Relaxed point defects in MoSi2N4 (P63/mmc)

Each is one defect in a periodic cell, named by the atoms that it adds and removes. Nearby atoms may have rearranged, and its site needn't be the most stable one. Unless it was free, the lattice is the bulk crystal's, which may come from another functional.

Si in place of one N atom (Mo18N71Si37, charge +2, atomic moments summing to 0.8 μB), loosely relaxed in r2SCAN+rVV10:
126
Lattice="8.6762 0 0 4.3381 7.5139 0 0 0 19.6701" pbc="T T T"
Si 8.636 1.63 0.646
N 7.225 0.837 1.287
N 4.32 0.831 1.399
N 1.359 0.878 1.409
N 2.884 3.342 1.397
N 5.775 3.34 1.391
N 4.328 5.848 1.387
N 7.219 5.839 1.404
N 10.104 5.836 1.4
N 8.667 3.202 1.485
Si 2.894 1.689 1.916
Si 5.766 1.676 1.889
Si 4.33 4.178 1.904
Si 7.184 4.174 1.931
Si 10.146 4.178 1.929
Si 5.758 6.66 1.915
Si 8.662 6.677 1.915
Si 11.561 6.671 1.888
Si 8.766 1.827 3.201
N 2.915 1.673 3.631
N 5.777 1.67 3.615
N 4.34 4.192 3.63
N 7.228 4.193 3.64
N 10.127 4.216 3.64
N 5.784 6.701 3.629
N 8.67 6.689 3.641
N 11.558 6.704 3.612
Mo 2.895 0.02 4.887
Mo 5.781 0.016 4.879
Mo 1.494 2.543 4.898
Mo 4.34 2.511 4.879
Mo 7.193 2.517 4.887
Mo 5.782 5.03 4.884
Mo 8.679 5.029 4.893
Mo 11.564 5.036 4.879
Mo 12.998 7.51 4.877
N 2.924 1.659 6.138
N 5.765 1.671 6.134
N 8.679 1.689 6.11
N 4.341 4.194 6.117
N 7.231 4.203 6.129
N 10.116 4.229 6.136
N 5.786 6.695 6.126
N 8.675 6.695 6.126
N 11.558 6.694 6.13
Si 2.898 1.685 7.879
Si 5.784 1.685 7.879
Si 8.679 1.69 7.853
Si 4.34 4.194 7.865
Si 7.233 4.195 7.871
Si 10.124 4.199 7.877
Si 5.787 6.699 7.871
Si 8.678 6.698 7.88
Si 11.568 6.7 7.876
N 1.449 0.857 8.349
N 5.787 3.36 8.35
N 8.68 3.36 8.35
N 4.341 5.865 8.349
N 4.344 0.852 8.373
N 7.236 0.858 8.35
N 2.897 3.361 8.351
N 7.233 5.866 8.361
N 10.125 5.869 8.369
N 2.895 1.681 11.338
N 5.785 1.681 11.338
N 8.678 1.682 11.342
N 4.34 4.186 11.333
N 7.232 4.188 11.339
N 10.124 4.188 11.338
N 5.787 6.691 11.339
N 8.678 6.691 11.341
N 11.569 6.691 11.338
Si 1.451 0.848 11.817
Si 4.342 0.848 11.819
Si 7.233 0.848 11.816
Si 2.896 3.353 11.814
Si 5.787 3.353 11.813
Si 8.68 3.354 11.817
Si 4.341 5.857 11.813
Si 7.234 5.858 11.82
Si 10.125 5.858 11.819
N 1.455 0.849 13.564
N 4.344 0.845 13.569
N 7.233 0.849 13.564
N 2.898 3.355 13.561
N 5.789 3.355 13.56
N 8.682 3.358 13.565
N 4.344 5.859 13.56
N 7.24 5.862 13.569
N 10.123 5.862 13.569
Mo 2.898 0.016 14.814
Mo 5.791 0.016 14.814
Mo 8.682 0.013 14.797
Mo 4.345 2.52 14.804
Mo 7.234 2.522 14.797
Mo 10.131 2.521 14.798
Mo 5.791 5.025 14.803
Mo 8.683 5.024 14.814
Mo 11.574 5.025 14.804
N 2.894 3.353 16.048
N 5.792 3.355 16.046
N 4.345 5.861 16.045
N 1.417 0.867 16.062
N 4.342 0.853 16.059
N 7.268 0.868 16.061
N 8.68 3.316 16.062
N 7.23 5.855 16.062
N 10.13 5.855 16.06
Si 1.502 0.81 17.753
Si 4.336 0.84 17.787
Si 7.169 0.809 17.751
Si 2.897 3.352 17.77
Si 5.777 3.353 17.769
Si 8.675 3.413 17.753
Si 4.338 5.845 17.768
Si 7.233 5.855 17.79
Si 10.118 5.854 17.787
N 2.885 1.679 18.291
N 5.782 1.681 18.283
N 4.335 4.181 18.275
N 7.228 4.176 18.299
N 10.118 4.175 18.295
N 5.777 6.688 18.295
N 8.674 6.687 18.288
N 11.57 6.684 18.284
N 8.672 1.676 18.485

Mo in place of one N atom (Mo19N71Si36, charge +1), loosely relaxed in r2SCAN+rVV10:
126
Lattice="8.6762 0 0 4.3381 7.5139 0 0 0 19.6701" pbc="T T T"
Si 8.676 1.676 0.646
N 8.675 3.423 1.082
N 1.418 0.904 1.36
N 7.26 0.904 1.367
N 2.914 3.374 1.388
N 5.758 3.374 1.384
N 4.337 5.892 1.415
N 7.22 5.889 1.425
N 10.129 5.888 1.427
N 4.338 0.879 1.47
Si 7.208 4.193 1.833
Si 10.137 4.194 1.837
Si 4.335 4.215 1.918
Si 5.763 6.724 1.942
Si 8.673 6.716 1.95
Si 11.581 6.723 1.941
Si 2.873 1.727 1.964
Si 5.797 1.728 1.965
Mo 8.665 2.242 2.958
N 7.331 4.051 3.59
N 10.007 4.053 3.591
N 4.331 4.174 3.648
N 2.868 1.664 3.691
N 5.792 1.667 3.691
N 5.78 6.713 3.656
N 8.669 6.664 3.677
N 11.557 6.715 3.652
Mo 8.67 0.025 4.9
Mo 4.327 2.497 4.921
Mo 5.78 5 4.889
Mo 8.668 4.991 4.924
Mo 11.551 5 4.887
Mo 7.228 7.501 4.921
Mo 10.107 7.502 4.919
Mo 1.466 2.5 5.035
Mo 7.193 2.506 5.03
N 4.33 4.187 6.143
N 5.777 6.671 6.149
N 11.557 6.673 6.148
N 2.92 1.629 6.2
N 5.738 1.63 6.196
N 8.668 1.663 6.208
N 7.222 4.208 6.185
N 10.116 4.204 6.187
N 8.668 6.664 6.169
Si 2.894 1.659 7.93
Si 5.773 1.659 7.926
Si 8.671 1.667 7.933
Si 4.333 4.176 7.888
Si 7.225 4.18 7.918
Si 10.118 4.18 7.919
Si 5.78 6.679 7.89
Si 8.671 6.677 7.913
Si 11.562 6.679 7.888
N 1.446 0.829 8.415
N 4.336 0.826 8.439
N 7.224 0.829 8.413
N 2.895 3.341 8.396
N 5.777 3.341 8.393
N 8.673 3.346 8.415
N 4.335 5.845 8.382
N 7.224 5.851 8.411
N 10.123 5.851 8.41
N 2.895 1.675 11.323
N 5.786 1.675 11.323
N 8.679 1.675 11.324
N 4.341 4.179 11.319
N 7.233 4.18 11.323
N 10.125 4.18 11.323
N 5.788 6.684 11.325
N 8.679 6.683 11.325
N 11.57 6.684 11.325
Si 1.452 0.841 11.797
Si 4.343 0.841 11.797
Si 7.234 0.841 11.797
Si 2.897 3.347 11.795
Si 5.788 3.347 11.795
Si 8.681 3.347 11.798
Si 4.343 5.851 11.794
Si 7.235 5.851 11.799
Si 10.127 5.851 11.799
N 1.456 0.845 13.544
N 4.346 0.84 13.546
N 7.236 0.845 13.543
N 2.899 3.35 13.54
N 5.792 3.35 13.54
N 8.684 3.353 13.545
N 4.346 5.854 13.54
N 7.242 5.856 13.548
N 10.125 5.857 13.548
Mo 0.009 0.009 14.779
Mo 2.901 0.013 14.795
Mo 5.794 0.013 14.794
Mo 1.456 2.517 14.782
Mo 4.347 2.515 14.783
Mo 7.237 2.518 14.781
Mo 2.9 5.022 14.784
Mo 5.794 5.022 14.784
Mo 8.685 5.02 14.797
N 4.346 0.849 16.038
N 1.423 0.861 16.041
N 7.268 0.862 16.04
N 2.9 3.349 16.024
N 5.791 3.349 16.024
N 8.683 3.314 16.048
N 4.346 5.857 16.026
N 7.234 5.855 16.037
N 10.133 5.855 16.037
Si 1.502 0.81 17.738
Si 7.181 0.811 17.736
Si 8.679 3.408 17.75
Si 4.342 0.84 17.771
Si 2.903 3.351 17.75
Si 5.78 3.352 17.751
Si 4.342 5.845 17.753
Si 7.236 5.855 17.768
Si 10.123 5.855 17.767
N 4.339 4.182 18.245
N 2.891 1.679 18.257
N 5.788 1.679 18.256
N 7.224 4.181 18.252
N 10.131 4.181 18.25
N 5.782 6.685 18.261
N 8.678 6.685 18.26
N 11.573 6.685 18.259
N 8.677 1.662 18.443

Mo in place of one N atom (Mo19N71Si36, charge +3), loosely relaxed in r2SCAN+rVV10:
126
Lattice="8.6762 0 0 4.3381 7.5139 0 0 0 19.6701" pbc="T T T"
Si 8.674 1.719 0.586
N 8.676 3.412 1.175
N 2.906 3.384 1.4
N 5.768 3.385 1.397
N 4.337 5.906 1.424
N 7.211 5.932 1.42
N 10.139 5.93 1.424
N 4.338 0.891 1.461
N 1.356 0.969 1.452
N 7.32 0.969 1.46
Si 7.198 4.248 1.785
Si 10.15 4.248 1.789
Si 2.895 1.736 1.948
Si 5.776 1.737 1.947
Si 4.335 4.229 1.906
Si 5.75 6.749 1.945
Si 8.674 6.732 1.932
Si 11.596 6.748 1.947
Mo 8.673 2.306 3.141
N 7.329 4.048 3.549
N 10.015 4.053 3.552
N 4.332 4.16 3.645
N 2.881 1.634 3.681
N 5.782 1.638 3.68
N 5.772 6.699 3.662
N 8.67 6.65 3.665
N 11.569 6.701 3.661
Mo 8.673 0.014 4.922
Mo 4.329 2.477 4.918
Mo 2.883 4.98 4.886
Mo 5.777 4.981 4.887
Mo 8.672 4.976 4.896
Mo 7.229 7.467 4.916
Mo 10.109 7.47 4.914
Mo 7.156 2.464 5.045
Mo 1.503 2.461 5.055
N 4.333 4.166 6.139
N 11.561 6.648 6.148
N 2.931 1.591 6.196
N 5.729 1.593 6.193
N 8.671 1.648 6.224
N 7.234 4.18 6.163
N 10.108 4.18 6.168
N 5.776 6.644 6.15
N 8.67 6.626 6.151
Si 4.334 4.154 7.902
Si 7.228 4.155 7.929
Si 10.117 4.155 7.932
Si 8.672 6.646 7.919
Si 5.78 6.653 7.91
Si 11.564 6.654 7.907
Si 2.896 1.632 7.954
Si 5.773 1.632 7.951
Si 8.672 1.643 7.972
N 1.448 0.804 8.406
N 4.336 0.794 8.419
N 7.223 0.804 8.405
N 2.894 3.316 8.372
N 5.78 3.316 8.369
N 8.674 3.325 8.404
N 4.335 5.821 8.372
N 7.225 5.823 8.388
N 10.123 5.824 8.387
N 2.894 1.679 11.308
N 5.785 1.679 11.308
N 8.678 1.679 11.309
N 4.34 4.183 11.305
N 7.232 4.184 11.31
N 10.124 4.184 11.309
N 5.786 6.687 11.311
N 8.678 6.687 11.313
N 11.569 6.687 11.311
Si 1.451 0.845 11.797
Si 4.342 0.845 11.799
Si 7.233 0.845 11.797
Si 2.896 3.351 11.796
Si 5.787 3.351 11.796
Si 8.68 3.352 11.797
Si 4.342 5.854 11.795
Si 7.234 5.856 11.8
Si 10.125 5.855 11.8
N 4.345 0.846 13.547
N 1.456 0.851 13.542
N 7.234 0.851 13.541
N 2.899 3.357 13.539
N 5.79 3.357 13.539
N 8.683 3.36 13.542
N 4.345 5.86 13.539
N 7.241 5.864 13.547
N 10.124 5.864 13.547
Mo 2.9 0.02 14.792
Mo 5.792 0.02 14.792
Mo 8.684 0.016 14.775
Mo 4.346 2.523 14.782
Mo 7.235 2.526 14.775
Mo 10.132 2.525 14.776
Mo 5.792 5.029 14.783
Mo 8.684 5.029 14.793
Mo 11.575 5.029 14.783
N 1.42 0.872 16.037
N 4.344 0.858 16.038
N 7.269 0.872 16.035
N 8.682 3.321 16.037
N 2.896 3.356 16.023
N 5.792 3.357 16.023
N 4.344 5.866 16.025
N 7.232 5.862 16.037
N 10.133 5.862 16.036
Si 1.512 0.815 17.722
Si 7.168 0.816 17.719
Si 2.902 3.362 17.741
Si 5.778 3.362 17.741
Si 8.677 3.434 17.721
Si 4.34 5.856 17.744
Si 4.34 0.85 17.763
Si 7.235 5.868 17.76
Si 10.122 5.868 17.759
N 2.888 1.689 18.276
N 5.788 1.69 18.276
N 4.338 4.192 18.26
N 7.226 4.191 18.273
N 10.126 4.191 18.271
N 5.78 6.698 18.279
N 8.676 6.696 18.276
N 11.572 6.699 18.276
N 8.676 1.683 18.451

Mo in place of one N atom (Mo19N71Si36, charge -1, atomic moments summing to 1.7 μB), loosely relaxed in r2SCAN+rVV10:
126
Lattice="8.6762 0 0 4.3381 7.5139 0 0 0 19.6701" pbc="T T T"
N 1.447 0.834 1.39
N 4.337 0.834 1.392
N 7.227 0.834 1.39
N 2.892 3.34 1.395
N 5.782 3.34 1.395
N 8.675 3.342 1.39
N 4.337 5.844 1.396
N 7.23 5.845 1.392
N 10.121 5.845 1.392
Si 2.891 1.668 1.867
Si 5.78 1.668 1.868
Si 8.674 1.668 1.857
Si 4.336 4.173 1.875
Si 7.227 4.174 1.867
Si 10.12 4.174 1.867
Si 5.782 6.677 1.867
Si 8.674 6.678 1.871
Si 11.565 6.677 1.868
N 2.891 1.665 3.604
N 5.772 1.666 3.604
N 8.671 1.666 3.589
N 4.333 4.171 3.612
N 7.222 4.174 3.603
N 10.118 4.174 3.604
N 5.78 6.67 3.603
N 8.671 6.675 3.608
N 11.56 6.669 3.604
Mo 1.446 2.503 4.83
Mo 7.218 2.5 4.829
Mo 8.668 5.005 4.848
Mo 7.223 7.507 4.848
Mo 10.117 7.509 4.849
Mo 13.006 7.505 4.829
Mo 4.33 2.501 4.853
Mo 5.779 5.005 4.851
Mo 11.561 5.002 4.852
N 8.67 1.666 6.03
N 2.88 1.665 6.091
N 5.784 1.666 6.09
N 4.333 4.171 6.098
N 7.227 4.165 6.091
N 10.112 4.165 6.091
N 5.775 6.68 6.09
N 8.67 6.675 6.094
N 11.565 6.679 6.09
Si 8.674 1.669 7.715
Si 2.896 1.671 7.832
Si 5.773 1.669 7.83
Si 4.336 4.174 7.842
Si 7.221 4.177 7.831
Si 10.126 4.176 7.832
Si 5.783 6.67 7.83
Si 8.673 6.677 7.837
Si 11.562 6.67 7.83
N 1.438 0.841 8.293
N 4.336 0.834 8.314
N 7.236 0.839 8.294
N 2.893 3.341 8.315
N 5.783 3.338 8.313
N 8.677 3.332 8.292
N 4.336 5.846 8.312
N 7.226 5.842 8.318
N 10.121 5.844 8.315
Mo 8.657 1.649 10.179
N 4.346 4.182 11.347
N 2.958 1.682 11.375
N 5.719 1.682 11.377
N 7.211 4.216 11.38
N 10.159 4.22 11.376
N 5.812 6.64 11.381
N 11.546 6.622 11.378
N 8.679 6.68 11.381
Si 7.222 0.837 11.79
Si 1.449 0.859 11.795
Si 2.903 3.347 11.838
Si 5.79 3.345 11.841
Si 8.693 3.32 11.795
Si 4.344 5.851 11.842
Si 4.34 0.835 11.88
Si 7.237 5.847 11.872
Si 10.122 5.845 11.878
N 1.447 0.844 13.569
N 4.344 0.828 13.613
N 7.237 0.841 13.567
N 2.904 3.348 13.587
N 5.787 3.347 13.588
N 8.683 3.335 13.568
N 4.345 5.846 13.589
N 7.241 5.851 13.607
N 10.12 5.853 13.611
Mo 2.897 0.005 14.833
Mo 5.792 0.005 14.835
Mo 8.681 0.01 14.814
Mo 1.45 2.508 14.815
Mo 4.345 2.511 14.83
Mo 7.239 2.506 14.814
Mo 2.901 5.014 14.83
Mo 5.789 5.014 14.83
Mo 8.682 5.012 14.832
N 1.447 0.841 16.065
N 4.343 0.84 16.077
N 7.24 0.841 16.066
N 2.895 3.342 16.069
N 5.793 3.342 16.069
N 8.681 3.338 16.065
N 7.234 5.847 16.076
N 10.129 5.847 16.077
N 4.344 5.853 16.069
Si 1.447 0.836 17.787
Si 4.339 0.836 17.796
Si 7.233 0.836 17.788
Si 2.893 3.34 17.789
Si 5.787 3.34 17.789
Si 8.678 3.339 17.786
Si 4.34 5.846 17.789
Si 7.232 5.845 17.796
Si 10.124 5.845 17.796
N 2.89 1.669 18.298
N 5.785 1.669 18.298
N 8.676 1.669 18.297
N 4.338 4.174 18.294
N 7.231 4.172 18.298
N 10.121 4.172 18.298
N 5.783 6.68 18.298
N 8.676 6.678 18.304
N 11.569 6.679 18.298

Mo in place of one N atom (Mo19N71Si36, charge -3), loosely relaxed in r2SCAN+rVV10:
126
Lattice="8.6762 0 0 4.3381 7.5139 0 0 0 19.6701" pbc="T T T"
N 1.445 0.832 1.388
N 4.336 0.831 1.388
N 7.225 0.831 1.389
N 2.89 3.337 1.391
N 5.781 3.336 1.393
N 8.674 3.339 1.388
N 4.335 5.841 1.393
N 7.228 5.842 1.389
N 10.119 5.843 1.389
Si 2.888 1.665 1.886
Si 5.778 1.664 1.888
Si 8.671 1.666 1.881
Si 4.333 4.17 1.89
Si 7.226 4.171 1.886
Si 10.117 4.171 1.887
Si 5.78 6.675 1.887
Si 8.671 6.675 1.89
Si 11.562 6.675 1.888
N 2.894 1.662 3.607
N 5.769 1.659 3.609
N 8.669 1.663 3.597
N 4.331 4.166 3.611
N 7.221 4.174 3.607
N 10.118 4.175 3.607
N 5.781 6.668 3.608
N 8.669 6.672 3.612
N 11.555 6.668 3.61
Mo 1.444 2.5 4.831
Mo 7.208 2.499 4.834
Mo 5.77 4.998 4.85
Mo 13.001 7.494 4.833
Mo 4.328 2.5 4.852
Mo 2.886 4.998 4.85
Mo 8.663 4.999 4.851
Mo 7.218 7.504 4.852
Mo 10.106 7.502 4.857
N 8.669 1.662 6.028
N 2.882 1.664 6.092
N 5.78 1.663 6.095
N 4.329 4.167 6.099
N 7.22 4.165 6.09
N 10.115 4.164 6.089
N 5.773 6.672 6.091
N 8.666 6.67 6.097
N 11.564 6.675 6.093
Si 8.672 1.666 7.706
Si 2.891 1.666 7.821
Si 5.774 1.666 7.826
Si 4.33 4.168 7.832
Si 7.217 4.173 7.82
Si 10.121 4.174 7.818
Si 5.777 6.667 7.822
Si 8.669 6.673 7.829
Si 11.562 6.669 7.825
N 1.434 0.836 8.289
N 4.334 0.831 8.32
N 7.239 0.839 8.302
N 2.888 3.336 8.32
N 5.778 3.337 8.317
N 8.672 3.33 8.282
N 4.333 5.838 8.317
N 7.222 5.839 8.321
N 10.118 5.841 8.319
Mo 8.699 1.696 10.163
N 2.954 1.678 11.396
N 5.723 1.669 11.387
N 4.346 4.182 11.358
N 7.2 4.234 11.385
N 10.161 4.226 11.397
N 5.825 6.625 11.38
N 11.533 6.628 11.382
N 8.68 6.682 11.397
Si 7.304 0.873 11.729
Si 1.404 0.846 11.756
Si 2.9 3.343 11.835
Si 5.798 3.332 11.826
Si 8.669 3.313 11.765
Si 4.339 5.868 11.821
Si 4.342 0.841 11.879
Si 10.127 5.848 11.878
Si 7.239 5.851 11.873
N 1.448 0.846 13.561
N 4.345 0.829 13.616
N 7.252 0.85 13.55
N 5.788 3.348 13.585
N 8.685 3.343 13.564
N 2.908 3.35 13.59
N 4.346 5.849 13.582
N 7.248 5.857 13.611
N 10.119 5.856 13.615
Mo 0.01 0.011 14.812
Mo 2.895 0.012 14.836
Mo 5.802 0.013 14.833
Mo 1.454 2.513 14.814
Mo 4.348 2.51 14.833
Mo 7.242 2.512 14.812
Mo 2.9 5.019 14.833
Mo 5.795 5.018 14.83
Mo 8.686 5.01 14.838
N 1.447 0.847 16.067
N 4.348 0.841 16.081
N 7.246 0.846 16.065
N 2.898 3.345 16.072
N 5.794 3.345 16.07
N 8.685 3.338 16.068
N 4.346 5.854 16.069
N 7.235 5.85 16.081
N 10.131 5.853 16.081
Si 1.448 0.839 17.785
Si 4.342 0.837 17.796
Si 7.235 0.839 17.783
Si 2.895 3.342 17.788
Si 5.789 3.342 17.786
Si 8.68 3.342 17.785
Si 4.342 5.848 17.785
Si 7.233 5.847 17.796
Si 10.126 5.848 17.796
N 2.892 1.671 18.293
N 5.788 1.671 18.292
N 8.678 1.671 18.292
N 4.34 4.176 18.289
N 7.232 4.174 18.294
N 10.123 4.174 18.294
N 5.784 6.682 18.293
N 8.677 6.68 18.3
N 11.571 6.682 18.293

Mo in place of one N atom (Mo19N71Si36, charge +2, atomic moments summing to 0.9 μB), loosely relaxed in r2SCAN+rVV10:
126
Lattice="8.6762 0 0 4.3381 7.5139 0 0 0 19.6701" pbc="T T T"
Si 8.676 1.703 0.608
N 8.676 3.415 1.132
N 1.384 0.933 1.408
N 7.296 0.934 1.417
N 2.908 3.374 1.396
N 5.768 3.374 1.393
N 4.338 5.893 1.421
N 7.216 5.908 1.425
N 10.135 5.907 1.429
N 4.339 0.878 1.463
Si 7.204 4.223 1.816
Si 10.144 4.222 1.82
Si 4.336 4.216 1.916
Si 5.756 6.732 1.947
Si 8.675 6.719 1.947
Si 11.591 6.731 1.949
Si 2.891 1.725 1.955
Si 5.782 1.725 1.956
Mo 8.669 2.247 3.04
N 7.335 4.031 3.571
N 10.007 4.033 3.572
N 4.332 4.163 3.649
N 2.865 1.647 3.682
N 5.801 1.649 3.682
N 5.775 6.7 3.662
N 8.67 6.654 3.674
N 11.565 6.702 3.659
Mo 8.672 0.016 4.914
Mo 4.33 2.485 4.916
Mo 5.783 4.983 4.889
Mo 8.67 4.976 4.915
Mo 11.551 4.982 4.887
Mo 7.224 7.48 4.919
Mo 10.113 7.482 4.918
Mo 1.472 2.477 5.047
Mo 7.187 2.483 5.043
N 4.331 4.172 6.141
N 2.925 1.611 6.197
N 5.735 1.611 6.195
N 8.669 1.649 6.225
N 7.227 4.19 6.182
N 10.114 4.187 6.185
N 8.669 6.645 6.162
N 5.777 6.652 6.152
N 11.56 6.655 6.151
Si 2.895 1.643 7.94
Si 5.772 1.643 7.937
Si 4.334 4.161 7.896
Si 7.226 4.165 7.928
Si 10.118 4.165 7.93
Si 5.781 6.663 7.902
Si 8.672 6.66 7.917
Si 11.562 6.663 7.9
Si 8.672 1.651 7.958
N 1.448 0.813 8.414
N 4.336 0.808 8.431
N 7.222 0.813 8.413
N 2.895 3.326 8.388
N 5.778 3.326 8.385
N 8.674 3.332 8.415
N 4.335 5.83 8.377
N 7.225 5.835 8.404
N 10.123 5.835 8.403
N 2.894 1.681 11.314
N 5.785 1.681 11.314
N 8.678 1.681 11.315
N 4.34 4.186 11.311
N 7.232 4.186 11.315
N 10.124 4.186 11.315
N 5.786 6.69 11.316
N 8.678 6.689 11.318
N 11.569 6.69 11.316
Si 1.451 0.847 11.794
Si 4.342 0.847 11.795
Si 7.233 0.847 11.794
Si 2.896 3.353 11.792
Si 5.787 3.353 11.792
Si 8.68 3.354 11.795
Si 4.342 5.857 11.792
Si 7.234 5.858 11.797
Si 10.125 5.858 11.797
N 4.345 0.848 13.544
N 1.455 0.853 13.54
N 7.234 0.853 13.54
N 2.898 3.358 13.537
N 5.791 3.358 13.537
N 8.683 3.362 13.541
N 4.345 5.862 13.537
N 7.241 5.865 13.545
N 10.124 5.865 13.545
Mo 2.9 0.021 14.792
Mo 5.792 0.021 14.792
Mo 8.684 0.018 14.775
Mo 4.345 2.524 14.781
Mo 7.236 2.527 14.776
Mo 10.131 2.526 14.776
Mo 5.792 5.03 14.781
Mo 8.684 5.029 14.793
Mo 11.576 5.03 14.781
N 1.421 0.871 16.037
N 4.345 0.859 16.036
N 7.268 0.872 16.035
N 8.682 3.322 16.04
N 2.897 3.357 16.022
N 5.791 3.357 16.022
N 4.345 5.866 16.024
N 7.232 5.863 16.035
N 10.132 5.863 16.035
Si 1.507 0.816 17.727
Si 7.174 0.817 17.725
Si 2.902 3.361 17.744
Si 5.779 3.361 17.744
Si 8.678 3.426 17.733
Si 4.34 5.855 17.747
Si 4.34 0.849 17.765
Si 7.235 5.865 17.762
Si 10.122 5.865 17.761
N 2.889 1.688 18.264
N 5.788 1.688 18.264
N 4.338 4.191 18.251
N 7.225 4.19 18.261
N 10.128 4.19 18.259
N 5.781 6.696 18.269
N 8.677 6.695 18.267
N 11.572 6.696 18.266
N 8.676 1.676 18.444
